Relaxed crystal structures

LuRh3B2 (P6/mmm), relaxed in r2SCAN:
{"group": "P6/mmm", "cell": {"a": 5.354, "c": 3.109}, "sites": [["Lu", "1a", 0, 0, 0], ["Rh", "3g", 0.5, 0, 0.5], ["B", "2c", "1/3", "2/3", 0]]}

LuRh3In2 (P-3m1), relaxed in r2SCAN:
{"group": "P-3m1", "cell": {"a": 4.598, "c": 5.578}, "sites": [["Lu", "1a", 0, 0, 0], ["In", "2d", "1/3", "2/3", 0.3277], ["Rh", "1b", 0, 0, 0.5], ["Rh", "2d", "1/3", "2/3", 0.8213]]}

LuRh3Tl2 (P-3m1), relaxed in r2SCAN:
{"group": "P-3m1", "cell": {"a": 4.667, "c": 5.622}, "sites": [["Lu", "1a", 0, 0, 0], ["Tl", "2d", "1/3", "2/3", 0.3183], ["Rh", "1b", 0, 0, 0.5], ["Rh", "2d", "1/3", "2/3", 0.8152]]}

YRh3In2 (P-3m1), relaxed in r2SCAN:
{"group": "P-3m1", "cell": {"a": 4.639, "c": 5.62}, "sites": [["Y", "1a", 0, 0, 0], ["In", "2d", "1/3", "2/3", 0.3274], ["Rh", "1b", 0, 0, 0.5], ["Rh", "2d", "1/3", "2/3", 0.8144]]}

ScRh3Tl2 (P-3m1), relaxed in r2SCAN:
{"group": "P-3m1", "cell": {"a": 4.6, "c": 5.586}, "sites": [["Sc", "1a", 0, 0, 0], ["Tl", "2d", "1/3", "2/3", 0.3194], ["Rh", "1b", 0, 0, 0.5], ["Rh", "2d", "1/3", "2/3", 0.8252]]}

YRh3Ga2 (P-3m1), relaxed in r2SCAN:
{"group": "P-3m1", "cell": {"a": 4.387, "c": 5.647}, "sites": [["Y", "1a", 0, 0, 0], ["Ga", "2d", "1/3", "2/3", 0.3249], ["Rh", "1b", 0, 0, 0.5], ["Rh", "2d", "1/3", "2/3", 0.7711]]}

YRh3In2 (P-3m1), no spin, relaxed in r2SCAN:
{"group": "P-3m1", "cell": {"a": 4.618, "c": 11.344}, "sites": [["Y", "2d", "1/3", "2/3", 0.1697], ["In", "1a", 0, 0, 0], ["In", "1b", 0, 0, 0.5], ["In", "2d", "1/3", "2/3", 0.6658], ["Rh", "2c", 0, 0, 0.2607], ["Rh", "2d", "1/3", "2/3", 0.4233], ["Rh", "2d", "1/3", "2/3", 0.9165]]}

LuRh3Tl2 (P-3m1), relaxed in r2SCAN:
{"group": "P-3m1", "cell": {"a": 4.644, "c": 11.363}, "sites": [["Lu", "2d", "1/3", "2/3", 0.1672], ["Tl", "1a", 0, 0, 0], ["Tl", "1b", 0, 0, 0.5], ["Tl", "2d", "1/3", "2/3", 0.6715], ["Rh", "2c", 0, 0, 0.2536], ["Rh", "2d", "1/3", "2/3", 0.4201], ["Rh", "2d", "1/3", "2/3", 0.9185]]}
